Relaxed point defects in LiC (Immm)

Each is one defect in a periodic cell, named by the atoms that it adds and removes. Nearby atoms may have rearranged, and its site needn't be the most stable one. Unless it was free, the lattice is the bulk crystal's, which may come from another functional.

One Li vacancy (C32Li31, charge -1), loosely relaxed in r2SCAN:
63
Lattice="0 9.6451 0 -7.2216 4.8226 -5.3583 -7.2216 4.8226 5.3583" pbc="T T T"
C -7.23 10.341 -5.296
C -7.221 13.775 -5.3
Li -5.513 4.896 -3.96
Li -8.934 9.575 -3.956
Li -5.51 9.575 -3.96
Li -7.226 12.054 -4.039
Li -8.933 14.539 -3.961
C -9.024 11.431 -2.652
C -5.416 11.432 -2.654
C -9.03 12.684 -2.655
C -5.422 12.685 -2.655
C -9.098 6.609 -2.612
C -5.341 6.612 -2.612
C -9.103 7.859 -2.612
C -5.347 7.861 -2.615
Li -5.386 4.832 -1.395
Li -7.223 7.234 -1.431
Li -9.059 9.64 -1.398
Li -5.385 9.64 -1.398
Li -9.057 14.475 -1.396
Li -3.605 2.41 -1.278
Li -3.586 7.235 -1.265
Li -10.837 12.053 -1.277
Li -7.223 12.056 -1.284
Li -10.86 16.881 -1.264
C -3.592 4.19 0.003
C -7.225 5.447 -0.009
C -3.576 5.441 0.015
C -10.868 9.027 0.018
C -7.219 9.02 -0.008
C -3.57 9.024 0.015
C -10.851 10.278 0.003
C -7.225 10.273 -0.005
C -3.599 10.276 0.002
C -10.845 13.837 0.002
C -7.218 13.84 -0.004
C -10.874 15.088 0.019
Li -3.573 2.411 1.303
Li -7.221 7.234 1.255
Li -3.566 7.233 1.288
Li -10.871 12.061 1.303
Li -7.222 12.058 1.27
Li -10.878 16.88 1.289
Li -5.404 4.823 1.388
Li -9.038 9.643 1.386
Li -5.404 9.641 1.383
Li -9.04 14.47 1.388
C -9.049 6.609 2.642
C -5.388 6.607 2.644
C -9.056 7.86 2.643
C -5.389 7.858 2.639
C -9.011 11.431 2.665
C -5.427 11.429 2.665
C -9.017 12.681 2.664
C -5.434 12.68 2.665
Li -5.43 4.835 3.941
Li -9.014 9.632 3.943
Li -5.424 9.63 3.94
Li -9.014 14.481 3.94
Li -7.223 12.059 4.087
Li -7.215 7.237 4.212
C -7.223 5.351 5.147
C -7.212 9.118 5.149

One C vacancy (C31Li32, charge +1, atomic moments summing to 0.5 μB), loosely relaxed in r2SCAN:
63
Lattice="0 9.6451 0 -7.2216 4.8226 -5.3583 -7.2216 4.8226 5.3583" pbc="T T T"
Li -7.156 12.035 -4.128
Li -5.382 9.616 -3.971
Li -9.002 14.404 -3.994
Li -7.255 7.338 -3.919
C -5.492 6.561 -2.798
C -9.035 6.577 -2.738
C -9.075 7.829 -2.686
C -5.424 7.807 -2.685
C -8.971 11.407 -2.702
C -5.375 11.393 -2.696
C -5.403 12.644 -2.744
C -8.952 12.659 -2.734
Li -5.449 4.788 -1.462
Li -8.947 9.638 -1.408
Li -5.372 9.61 -1.441
Li -12.215 9.871 -1.447
Li -8.995 14.456 -1.423
Li -7.231 7.207 -1.268
Li -3.656 7.208 -1.324
Li -7.164 12.03 -1.272
Li -10.71 12.125 -1.3
Li -10.8 7.329 -1.247
Li -3.608 12.01 -1.241
C -0.011 4.049 -0.007
C -3.675 4.185 -0.002
C -0.064 5.299 -0.011
C -7.23 5.423 -0.01
C -3.639 5.436 -0.029
C -7.178 9.002 -0.016
C -3.516 9.013 -0.044
C -10.678 9.068 0.043
C -10.726 10.318 -0.008
C -7.138 10.253 0.036
C -7.209 13.817 0.011
C -10.829 13.887 -0.046
C -10.848 15.139 -0.048
C -3.597 10.258 0.079
Li -3.537 7.215 1.246
Li -5.381 9.552 1.235
Li -10.862 12.067 1.24
Li -10.781 7.241 1.291
Li -7.218 7.202 1.253
Li -12.62 9.567 1.26
Li -7.21 12.055 1.348
Li -5.446 4.805 1.388
Li -1.867 4.793 1.385
Li -8.972 9.566 1.389
Li -3.812 12.118 1.4
Li -9.042 14.411 1.373
C -5.336 6.716 2.644
C -9.115 11.323 2.622
C -9.14 12.575 2.589
C -8.955 6.504 2.737
C -9.005 7.754 2.686
C -5.37 7.969 2.655
C -5.512 12.567 2.921
Li -7.15 7.222 3.94
Li -9.149 9.521 3.927
C -6.217 13.117 3.895
Li -8.948 14.298 3.915
Li -5.439 9.705 4.03
Li -7.708 11.776 4.128
C -6.912 13.708 4.874

One interstitial C atom (C33Li32, charge +2), relaxed in r2SCAN:
65
Lattice="0 9.6451 0 -7.2216 4.8226 -5.3583 -7.2216 4.8226 5.3583" pbc="T T T"
C -7.237 10.322 -5.111
C -7.222 5.333 -4.767
Li -7.235 12.111 -4.059
C -7.229 6.422 -3.887
C -8.388 7.015 -3.331
C -6.067 7.012 -3.33
C -5.258 7.685 -2.65
Li -7.226 9.835 -2.692
C -5.469 11.247 -2.664
C -8.978 11.258 -2.651
C -9.025 12.511 -2.661
C -5.426 12.501 -2.664
C -9.186 7.701 -2.649
Li -9.312 9.464 -1.36
Li -5.132 9.457 -1.368
Li -5.431 4.596 -1.303
Li -7.225 7.155 -1.305
Li -3.548 7.23 -1.317
Li -10.904 11.977 -1.305
Li -3.538 11.978 -1.311
Li -9.014 14.234 -1.289
Li -10.899 16.873 -1.308
Li -7.22 12.037 -1.229
C -7.217 8.962 -0.246
C -3.644 4.151 -0.102
C -7.225 5.397 -0.102
C -3.671 5.403 -0.101
C -7.223 10.209 -0.126
C -10.795 13.792 -0.09
C -10.779 15.044 -0.094
C -10.907 8.966 0.037
C -3.527 8.966 0.032
C -10.925 10.219 0.027
C -3.523 10.219 0.022
C -7.216 13.795 -0.01
Li -1.965 4.68 1.204
Li -3.675 7.135 1.241
Li -7.22 7.195 1.237
Li -10.765 12.037 1.231
Li -3.68 12.042 1.226
Li -12.492 14.311 1.197
Li -10.763 16.775 1.246
Li -12.541 9.306 1.335
Li -9.017 9.588 1.349
Li -5.424 9.589 1.344
Li -7.22 11.975 1.266
Li -5.441 4.77 1.383
Li -1.912 9.336 1.356
Li -8.996 14.415 1.391
C -9.019 7.793 2.601
C -5.417 7.792 2.591
C -9.02 11.369 2.62
C -5.409 11.367 2.619
C -9.023 12.621 2.634
C -5.418 12.618 2.633
C -8.981 6.544 2.689
C -5.448 6.543 2.683
Li -5.455 4.743 3.891
Li -9.029 9.594 3.87
Li -5.401 9.588 3.862
Li -8.975 14.384 3.899
Li -7.216 12.054 4.046
Li -7.208 7.352 4.062
C -7.203 9.171 5.118
C -7.214 13.915 5.281

One interstitial C atom (C33Li32, charge -2), loosely relaxed in r2SCAN:
65
Lattice="0 9.6451 0 -7.2216 4.8226 -5.3583 -7.2216 4.8226 5.3583" pbc="T T T"
C -7.219 4.826 -5.356
C -6.973 9.413 -4.834
Li -7.167 11.67 -4.058
Li -5.637 4.79 -4.027
Li -9.038 9.598 -3.955
Li -8.807 14.431 -4.028
Li -7.114 7.475 -3.896
Li -5.219 9.556 -3.743
C -9.021 6.607 -2.556
C -9.063 7.858 -2.6
C -9.04 11.375 -2.641
C -5.345 11.365 -2.578
C -9.04 12.625 -2.564
C -5.406 12.616 -2.568
C -5.398 6.575 -2.523
C -5.31 7.822 -2.476
Li -5.401 4.773 -1.391
Li -9.1 9.631 -1.386
Li -9.053 14.442 -1.404
Li -3.522 2.377 -1.264
Li -3.495 7.295 -1.251
Li -5.335 9.625 -1.281
Li -10.913 12.036 -1.284
Li -7.221 12.05 -1.295
Li -10.917 16.907 -1.279
Li -7.223 7.224 -1.23
C -10.925 10.269 -0.051
C -3.582 4.203 -0.006
C -7.227 5.451 0.022
C -3.575 5.455 -0.008
C -0.032 8.341 0.007
C -10.927 9.015 -0.029
C -7.22 9.024 0.009
C -7.222 10.275 -0.007
C -3.515 10.284 0.031
C -14.408 10.956 -0.004
C -10.868 13.844 0.01
C -7.215 13.846 -0.019
C -10.862 15.096 0.008
C -3.518 9.03 0.053
Li -7.22 12.075 1.233
Li -3.525 2.392 1.281
Li -7.221 7.249 1.298
Li -3.528 7.263 1.286
Li -9.107 9.674 1.284
Li -10.946 12.003 1.254
Li -10.919 16.923 1.266
Li -5.389 4.857 1.405
Li -5.342 9.668 1.388
Li -9.04 14.526 1.394
C -9.131 11.477 2.478
C -9.044 12.724 2.524
C -9.036 6.682 2.569
C -5.403 6.673 2.566
C -9.098 7.933 2.579
C -5.401 7.923 2.643
C -5.379 11.441 2.602
C -5.421 12.692 2.558
Li -9.223 9.743 3.744
Li -7.329 11.825 3.896
Li -5.636 4.868 4.031
Li -5.405 9.701 3.957
Li -8.806 14.509 4.028
Li -7.275 7.63 4.06
C -7.469 9.885 4.837

One interstitial C atom (C33Li32, charge +3, atomic moments summing to 0.5 μB), loosely relaxed in r2SCAN:
65
Lattice="0 9.6451 0 -7.2216 4.8226 -5.3583 -7.2216 4.8226 5.3583" pbc="T T T"
C -7.233 10.31 -5.148
C -7.227 5.399 -4.797
C -7.221 6.522 -3.953
Li -7.232 12.068 -4.048
C -8.382 7.082 -3.367
C -6.063 7.085 -3.364
C -8.969 11.229 -2.665
C -5.477 11.222 -2.672
C -9.026 12.482 -2.666
C -5.425 12.475 -2.671
C -9.198 7.687 -2.635
C -5.237 7.68 -2.636
Li -7.225 9.821 -2.649
Li -5.423 4.507 -1.259
Li -7.218 7.139 -1.275
Li -3.502 7.224 -1.299
Li -9.3 9.478 -1.325
Li -5.14 9.474 -1.333
Li -10.923 11.98 -1.307
Li -3.521 11.979 -1.311
Li -9.021 14.153 -1.252
Li -10.942 16.87 -1.291
Li -7.223 12.018 -1.223
C -7.217 8.948 -0.266
C -3.641 4.147 -0.077
C -7.224 5.377 -0.121
C -3.678 5.398 -0.114
C -7.224 10.193 -0.13
C -10.796 13.793 -0.074
C -10.769 15.044 -0.108
C -10.897 8.967 0.04
C -3.541 8.963 0.031
C -10.911 10.22 0.036
C -3.534 10.216 0.032
C -7.218 13.776 -0.009
Li -1.956 4.753 1.165
Li -3.705 7.128 1.238
Li -7.22 7.185 1.229
Li -10.698 12.035 1.212
Li -3.747 12.035 1.209
Li -12.495 14.393 1.158
Li -10.736 16.773 1.243
Li -7.22 11.964 1.273
Li -5.458 4.77 1.395
Li -12.486 9.307 1.367
Li -1.968 9.318 1.377
Li -9.003 9.59 1.359
Li -5.438 9.589 1.352
Li -8.981 14.417 1.399
C -9.014 7.795 2.596
C -5.426 7.793 2.587
C -9.009 11.375 2.625
C -5.424 11.371 2.622
C -8.986 6.546 2.685
C -5.447 6.544 2.68
C -9.011 12.627 2.659
C -5.43 12.623 2.659
Li -5.372 4.755 3.885
Li -9.037 9.594 3.861
Li -5.395 9.59 3.855
Li -9.063 14.398 3.889
Li -7.212 7.383 3.958
Li -7.218 12.033 4.035
C -7.21 9.132 5.14
C -7.224 13.937 5.335

One interstitial C atom (C33Li32, charge +1, atomic moments summing to 0.5 μB), loosely relaxed in r2SCAN:
65
Lattice="0 9.6451 0 -7.2216 4.8226 -5.3583 -7.2216 4.8226 5.3583" pbc="T T T"
C -7.249 10.343 -5.188
C -7.211 5.247 -4.735
Li -7.261 12.128 -4.096
C -7.271 6.285 -3.799
C -8.595 6.719 -3.259
C -6.113 6.95 -3.343
C -5.377 7.738 -2.683
Li -7.275 9.735 -2.655
C -8.964 11.315 -2.657
C -5.498 11.269 -2.678
C -5.43 12.521 -2.68
C -9.042 12.567 -2.686
C -8.941 7.823 -2.625
Li -9.249 9.473 -1.358
Li -5.188 9.473 -1.375
Li -8.999 14.403 -1.398
Li -5.437 4.632 -1.323
Li -10.792 7.237 -1.346
Li -7.243 7.234 -1.306
Li -3.615 7.229 -1.334
Li -10.865 11.992 -1.307
Li -3.57 11.971 -1.301
Li -7.243 12.048 -1.244
C -3.614 4.142 -0.09
C -7.216 5.423 -0.094
C -3.671 5.393 -0.102
C -7.202 8.994 -0.078
C -7.22 10.248 -0.107
C -3.56 10.193 -0.055
C -10.8 13.804 -0.086
C -10.771 15.056 -0.093
C -3.55 8.941 0.006
C -10.883 8.974 0.023
C -10.912 10.227 0.021
C -7.216 13.819 -0.027
Li -1.929 4.664 1.236
Li -3.644 7.143 1.238
Li -10.85 12.042 1.239
Li -12.539 14.309 1.198
Li -10.781 16.786 1.24
Li -3.485 2.341 1.268
Li -7.209 7.204 1.255
Li -12.551 9.337 1.322
Li -5.406 9.58 1.343
Li -7.204 11.998 1.26
Li -5.41 4.758 1.378
Li -1.989 9.496 1.39
Li -9.015 9.58 1.358
Li -9.005 14.41 1.372
C -9.028 7.781 2.621
C -5.404 7.778 2.614
C -9.045 11.36 2.617
C -5.362 11.355 2.614
C -9.05 12.611 2.608
C -5.363 12.607 2.606
C -8.981 6.532 2.694
C -5.435 6.529 2.692
Li -5.438 4.714 3.889
Li -9.028 9.592 3.88
Li -5.391 9.59 3.862
Li -8.975 14.357 3.906
Li -7.199 12.056 4.02
Li -7.208 7.292 4.132
C -7.199 9.159 5.121
C -7.2 13.884 5.226

One interstitial C atom (C33Li32, charge -1, atomic moments summing to 0.5 μB), loosely relaxed in r2SCAN:
65
Lattice="0 9.6451 0 -7.2216 4.8226 -5.3583 -7.2216 4.8226 5.3583" pbc="T T T"
C -7.221 4.827 -5.357
C -7.208 13.168 -5.327
C -6.936 9.41 -4.856
Li -5.602 4.764 -3.979
Li -9.04 9.606 -3.994
Li -7.094 11.619 -4.048
Li -8.922 14.439 -3.959
Li -7.056 7.502 -3.904
Li -5.18 9.547 -3.746
C -9.018 11.396 -2.68
C -9.003 6.598 -2.617
C -5.391 6.559 -2.551
C -9.038 7.848 -2.644
C -5.336 11.359 -2.581
C -9.023 12.645 -2.619
C -5.394 12.609 -2.571
C -5.306 7.805 -2.489
Li -5.407 4.77 -1.387
Li -9.061 9.634 -1.417
Li -9.026 14.448 -1.396
Li -3.546 2.383 -1.265
Li -3.525 7.286 -1.253
Li -5.354 9.614 -1.289
Li -10.873 12.056 -1.291
Li -7.213 12.055 -1.293
Li -10.874 16.892 -1.286
Li -7.212 7.218 -1.234
C -10.908 10.272 -0.057
C -3.604 4.2 0.005
C -7.227 5.452 0.02
C -3.601 5.452 0
C -10.905 9.021 -0.036
C -7.219 9.023 0.006
C -7.223 10.275 -0.004
C -3.537 10.278 0.038
C -10.841 13.847 0.002
C -7.214 13.847 -0.018
C -10.839 15.098 -0.003
C -3.534 9.026 0.059
Li -7.231 12.081 1.236
Li -3.568 2.407 1.288
Li -7.229 7.244 1.295
Li -3.569 7.242 1.293
Li -9.088 9.685 1.292
Li -10.917 12.013 1.255
Li -10.896 16.916 1.267
Li -5.416 4.851 1.398
Li -5.381 9.664 1.419
Li -9.036 14.529 1.39
C -9.136 11.493 2.491
C -9.048 6.69 2.573
C -5.419 6.654 2.621
C -9.106 7.94 2.583
C -5.404 11.45 2.646
C -9.051 12.739 2.554
C -5.44 12.701 2.619
C -5.425 7.903 2.681
Li -9.262 9.751 3.747
Li -7.386 11.797 3.906
Li -5.52 4.859 3.961
Li -5.402 9.693 3.995
Li -8.84 14.536 3.982
Li -7.348 7.68 4.05
C -7.507 9.889 4.858
C -7.234 6.131 5.328

C in place of one Li atom (C33Li31, charge +1), loosely relaxed in r2SCAN:
64
Lattice="0 9.6451 0 -7.2216 4.8226 -5.3583 -7.2216 4.8226 5.3583" pbc="T T T"
C -7.223 14.219 -5.334
C -7.091 5.811 -5.108
C -7.114 8.414 -5.124
C -6.744 7.117 -4.67
Li -7.303 12.214 -3.97
Li -9.058 9.579 -3.915
Li -9.102 14.535 -3.888
C -5.951 7.168 -3.506
C -9.027 11.433 -2.691
C -5.46 11.408 -2.703
C -9.051 12.686 -2.667
C -5.452 12.664 -2.694
C -9.147 6.612 -2.575
C -9.146 7.863 -2.578
C -5.258 7.304 -2.473
Li -7.307 7.236 -1.382
Li -9.059 9.645 -1.386
Li -9.078 14.475 -1.374
Li -5.423 4.828 -1.291
Li -5.399 9.546 -1.307
Li -7.262 12.042 -1.255
Li -10.84 12.062 -1.261
Li -3.63 12.059 -1.259
Li -10.877 16.878 -1.25
Li -3.566 7.256 -1.216
C -3.619 4.195 -0.005
C -7.23 5.44 -0.04
C -3.596 5.447 0.009
C -10.866 9.027 0.037
C -7.221 9.022 -0.037
C -3.579 9.037 0.041
C -10.829 10.28 0.025
C -7.232 10.273 -0.002
C -3.616 10.288 0.007
C -10.849 13.836 0.027
C -7.234 13.834 -0.002
C -10.888 15.088 0.041
Li -7.2 7.233 1.146
Li -3.618 2.424 1.327
Li -3.601 7.234 1.29
Li -12.543 9.561 1.345
Li -10.77 12.066 1.314
Li -7.223 12.053 1.271
Li -12.619 14.478 1.348
Li -10.824 16.871 1.287
Li -5.428 4.809 1.399
Li -8.998 9.657 1.396
Li -5.429 9.668 1.399
Li -9.011 14.468 1.398
C -5.398 6.609 2.641
C -5.403 7.86 2.622
C -9.031 6.612 2.674
C -9.046 7.863 2.654
C -9.011 11.445 2.708
C -5.458 11.437 2.704
C -9.016 12.697 2.717
C -5.455 12.688 2.696
Li -7.194 7.248 3.733
Li -5.36 4.83 3.935
Li -5.401 9.642 3.93
Li -9.075 9.651 3.962
Li -7.224 12.159 4.01
Li -9.093 14.483 3.966
C -7.256 9.635 5.316

C in place of one Li atom (C33Li31, charge +3), loosely relaxed in r2SCAN:
64
Lattice="0 9.6451 0 -7.2216 4.8226 -5.3583 -7.2216 4.8226 5.3583" pbc="T T T"
C -7.201 9.709 -5.252
C -7.245 5.884 -5.048
C -7.192 8.498 -4.97
C -7.221 7.168 -4.267
Li -7.22 11.862 -3.949
C -6.046 7.111 -3.37
C -8.395 7.192 -3.366
C -9.023 11.404 -2.689
C -5.408 11.43 -2.693
C -9.021 12.66 -2.704
C -5.424 12.686 -2.7
C -5.178 6.996 -2.496
C -9.257 7.285 -2.485
Li -3.587 2.427 -1.275
Li -5.365 4.81 -1.282
Li -9.056 9.685 -1.256
Li -10.847 12.066 -1.278
Li -7.224 12.074 -1.251
Li -9.042 14.392 -1.275
Li -7.209 7.228 -1.245
Li -3.506 7.19 -1.208
Li -5.406 9.785 -1.235
Li -10.941 16.9 -1.206
C -7.223 5.456 -0.067
C -7.211 9.025 -0.089
C -3.597 4.173 0.029
C -3.576 5.425 0.044
C -10.844 9.038 0.033
C -3.62 9.016 -0.001
C -10.825 10.29 0.02
C -7.228 10.272 0.012
C -3.619 10.268 0.033
C -10.831 13.842 0.025
C -7.213 13.852 0.005
C -10.838 15.094 0.002
Li -7.219 7.247 1.2
Li -10.777 7.246 1.288
Li -3.661 7.22 1.288
Li -1.94 9.546 1.345
Li -10.668 12.055 1.265
Li -7.221 12.059 1.275
Li -3.775 12.05 1.272
Li -5.45 4.83 1.405
Li -1.956 4.795 1.421
Li -12.496 9.615 1.399
Li -8.979 9.673 1.429
Li -5.47 9.659 1.429
Li -12.475 14.526 1.376
Li -8.981 14.489 1.4
C -9.038 6.635 2.664
C -5.401 6.625 2.667
C -9.02 7.886 2.676
C -5.42 7.877 2.677
C -5.45 11.45 2.716
C -8.985 11.464 2.726
C -9.027 12.716 2.703
C -5.431 12.702 2.711
Li -7.22 7.216 3.744
Li -5.264 4.858 3.9
Li -9.076 9.668 3.944
Li -5.349 9.664 3.928
Li -9.193 14.506 3.885
Li -7.223 12.377 3.956
C -7.237 14.352 5.265

C in place of one Li atom (C33Li31, charge -1), loosely relaxed in r2SCAN:
64
Lattice="0 9.6451 0 -7.2216 4.8226 -5.3583 -7.2216 4.8226 5.3583" pbc="T T T"
C -7.239 6.846 -5.267
C -7.226 13.868 -5.278
C -7.228 5.528 -5.238
C -7.227 8.163 -5.205
Li -7.225 12.171 -3.969
Li -5.476 4.86 -3.91
Li -8.919 9.532 -3.939
Li -5.534 9.532 -3.939
Li -8.974 14.509 -3.911
C -8.998 11.412 -2.674
C -5.448 11.41 -2.674
C -9.049 12.662 -2.614
C -5.414 12.661 -2.612
C -9.151 6.6 -2.547
C -5.298 6.597 -2.544
C -9.156 7.849 -2.54
C -5.303 7.845 -2.541
Li -7.227 7.234 -1.499
Li -5.369 4.816 -1.363
Li -9.084 9.645 -1.382
Li -5.369 9.642 -1.382
Li -9.09 14.465 -1.365
Li -3.585 2.437 -1.261
Li -10.871 12.082 -1.262
Li -7.227 12.053 -1.261
Li -3.548 7.264 -1.237
Li -10.91 16.91 -1.239
C -3.589 4.215 0.028
C -7.232 5.444 -0.033
C -3.548 5.465 0.049
C -7.225 9.039 -0.039
C -10.918 9.063 0.027
C -3.533 9.062 0.032
C -10.867 10.314 0.002
C -7.23 10.289 0.008
C -3.589 10.313 0.009
C -7.225 13.838 -0.005
C -10.863 13.86 0.024
C -10.911 15.11 0.047
Li -7.229 7.238 1.084
Li -3.57 2.433 1.322
Li -3.545 7.265 1.286
Li -10.881 12.077 1.324
Li -7.227 12.073 1.284
Li -10.913 16.911 1.286
Li -5.408 4.842 1.408
Li -9.063 9.715 1.381
Li -5.392 9.711 1.381
Li -9.05 14.493 1.407
C -9.042 6.665 2.598
C -5.413 6.661 2.596
C -9.093 7.916 2.556
C -5.375 7.912 2.555
C -8.997 11.472 2.708
C -5.451 11.468 2.706
C -9.004 12.722 2.672
C -5.455 12.719 2.672
Li -7.231 7.626 3.569
Li -5.527 4.877 4.021
Li -9.011 9.681 3.991
Li -5.445 9.678 3.99
Li -8.925 14.528 4.025
Li -7.226 12.177 4.065
C -7.227 9.452 5.309

C in place of one Li atom (C33Li31, charge -3), loosely relaxed in r2SCAN:
64
Lattice="0 9.6451 0 -7.2216 4.8226 -5.3583 -7.2216 4.8226 5.3583" pbc="T T T"
C -7.257 13.763 -5.023
Li -8.196 6.26 -4.3
Li -5.658 9.668 -3.965
Li -5.484 4.727 -3.896
Li -8.953 9.517 -3.942
Li -7.292 11.98 -3.929
C -5.397 6.557 -2.645
C -5.406 7.807 -2.61
C -5.437 11.4 -2.569
C -5.396 12.648 -2.566
C -9.15 7.797 -2.467
C -9.049 11.263 -2.547
C -9.06 12.5 -2.373
C -9.129 6.554 -2.347
Li -9.103 14.358 -1.467
Li -7.221 7.188 -1.368
Li -5.331 9.629 -1.396
Li -5.314 4.777 -1.347
Li -9.067 9.555 -1.333
Li -1.712 4.956 -1.242
Li -3.623 7.27 -1.249
Li -10.874 12.004 -1.233
Li -7.195 12.018 -1.228
Li -10.931 16.774 -1.183
Li -2.726 2.551 -0.915
C -0.863 3.161 -0.042
C -0.284 4.325 0.002
C -7.178 5.403 -0.01
C -3.553 5.556 0.025
C -7.169 8.991 -0.028
C -3.595 9.093 -0.045
C -10.878 10.198 0.049
C -7.198 10.238 0.048
C -10.937 13.747 0.031
C -7.211 13.799 0.043
C -10.972 14.998 0.043
C -14.382 15.253 0.023
C -3.609 4.302 0.111
C -10.905 8.947 0.057
C -3.454 10.328 0.083
Li -7.177 7.209 1.185
Li -3.402 7.326 1.305
Li -10.927 12 1.309
Li -7.219 12.026 1.31
Li -9.088 14.372 1.297
Li -3.567 2.493 1.355
Li -5.362 4.838 1.363
Li -9.027 9.594 1.416
Li -5.327 9.662 1.417
Li -10.941 16.769 1.367
C -8.995 7.734 2.385
C -9.057 6.487 2.465
C -5.331 6.626 2.602
C -5.417 7.874 2.638
C -9.042 11.394 2.601
C -5.43 11.446 2.631
C -9.075 12.644 2.624
C -5.41 12.696 2.661
Li -5.298 4.828 3.869
Li -7.251 6.864 3.856
Li -9.095 14.417 3.867
Li -5.646 9.684 4.041
Li -7.198 12.088 4.167
C -7.166 4.979 4.802

C in place of one Li atom (C33Li31, charge +2, atomic moments summing to 0.5 μB), loosely relaxed in r2SCAN:
64
Lattice="0 9.6451 0 -7.2216 4.8226 -5.3583 -7.2216 4.8226 5.3583" pbc="T T T"
C -7.23 14.225 -5.327
C -7.121 5.802 -5.064
C -7.141 8.387 -5.072
C -6.814 7.101 -4.571
Li -9.14 9.585 -3.886
Li -7.281 12.237 -3.929
Li -9.205 14.527 -3.848
C -5.968 7.142 -3.448
C -9.018 11.435 -2.704
C -5.452 11.416 -2.707
C -9.048 12.687 -2.682
C -5.437 12.671 -2.693
C -9.151 6.609 -2.595
C -9.148 7.86 -2.599
C -5.221 7.244 -2.457
Li -9.04 9.646 -1.385
Li -9.059 14.47 -1.364
Li -3.619 2.418 -1.261
Li -5.418 4.785 -1.265
Li -7.372 7.227 -1.341
Li -5.4 9.633 -1.283
Li -10.82 12.063 -1.287
Li -10.877 16.878 -1.254
Li -3.528 7.248 -1.185
Li -7.264 12.043 -1.25
C -7.227 5.441 -0.052
C -7.211 9.014 -0.06
C -3.616 4.195 -0.001
C -3.59 5.447 0.019
C -10.853 9.03 0.021
C -3.584 9.036 0.031
C -10.827 10.282 0.017
C -7.228 10.264 -0.004
C -3.618 10.288 0.003
C -10.85 13.833 0.029
C -7.232 13.835 -0.002
C -10.882 15.085 0.027
Li -7.186 7.23 1.145
Li -10.807 7.227 1.273
Li -3.611 7.234 1.289
Li -10.685 12.061 1.258
Li -7.219 12.051 1.265
Li -3.646 12.07 1.318
Li -12.578 14.516 1.35
Li -5.448 4.814 1.397
Li -12.475 9.56 1.385
Li -8.984 9.653 1.38
Li -5.445 9.669 1.392
Li -8.996 14.474 1.386
C -9.052 7.868 2.638
C -5.399 7.865 2.636
C -9.036 6.616 2.66
C -5.4 6.614 2.657
C -9.024 11.445 2.7
C -5.461 11.442 2.707
C -9.031 12.697 2.713
C -5.462 12.693 2.711
Li -7.226 7.299 3.689
Li -5.274 4.838 3.89
Li -9.128 9.649 3.919
Li -5.311 9.647 3.886
Li -9.142 14.493 3.925
Li -7.24 12.155 3.978
C -7.261 9.584 5.293

C in place of one Li atom (C33Li31, charge -2, atomic moments summing to 0.5 μB), loosely relaxed in r2SCAN:
64
Lattice="0 9.6451 0 -7.2216 4.8226 -5.3583 -7.2216 4.8226 5.3583" pbc="T T T"
C -7.292 13.71 -5.045
Li -8.371 6.079 -4.368
Li -5.555 9.618 -3.961
Li -5.489 4.752 -3.925
Li -9.066 9.534 -3.933
Li -7.317 11.973 -3.939
C -5.39 6.565 -2.645
C -5.397 7.816 -2.625
C -9.032 11.273 -2.609
C -5.45 11.386 -2.627
C -5.4 12.635 -2.593
C -9.153 7.823 -2.517
C -9.117 6.583 -2.383
C -9.055 12.501 -2.377
Li -9.079 14.367 -1.463
Li -5.357 4.776 -1.377
Li -7.212 7.192 -1.382
Li -5.346 9.634 -1.396
Li -1.817 4.897 -1.325
Li -3.633 7.279 -1.255
Li -9.04 9.581 -1.338
Li -10.851 12.02 -1.224
Li -7.188 12.028 -1.236
Li -10.9 16.801 -1.176
Li -2.898 2.523 -0.931
C -0.879 3.093 0.021
C -0.315 4.283 0.01
C -7.194 5.418 0
C -3.58 5.537 0.011
C -7.175 8.997 -0.015
C -3.586 9.094 -0.033
C -7.191 10.246 0.045
C -10.914 13.773 0.047
C -7.209 13.812 0.039
C -14.379 15.189 -0.023
C -3.655 4.287 0.09
C -10.866 8.967 0.063
C -10.852 10.218 0.05
C -3.45 10.33 0.093
C -10.927 15.024 0.054
Li -7.177 7.218 1.205
Li -3.427 7.327 1.316
Li -10.904 12.012 1.323
Li -7.214 12.039 1.308
Li -9.056 14.415 1.326
Li -3.611 2.483 1.382
Li -5.402 4.84 1.373
Li -9.004 9.626 1.408
Li -5.345 9.658 1.416
Li -10.911 16.804 1.377
C -9.027 6.556 2.523
C -8.993 7.806 2.515
C -5.315 6.632 2.606
C -9.023 11.407 2.639
C -9.059 12.657 2.637
C -5.406 7.879 2.671
C -5.426 11.439 2.66
C -5.401 12.69 2.67
Li -5.251 4.829 3.862
Li -7.167 6.823 3.897
Li -9.073 14.411 3.881
Li -5.522 9.683 4.019
Li -7.187 12.105 4.152
C -7.116 4.959 4.815
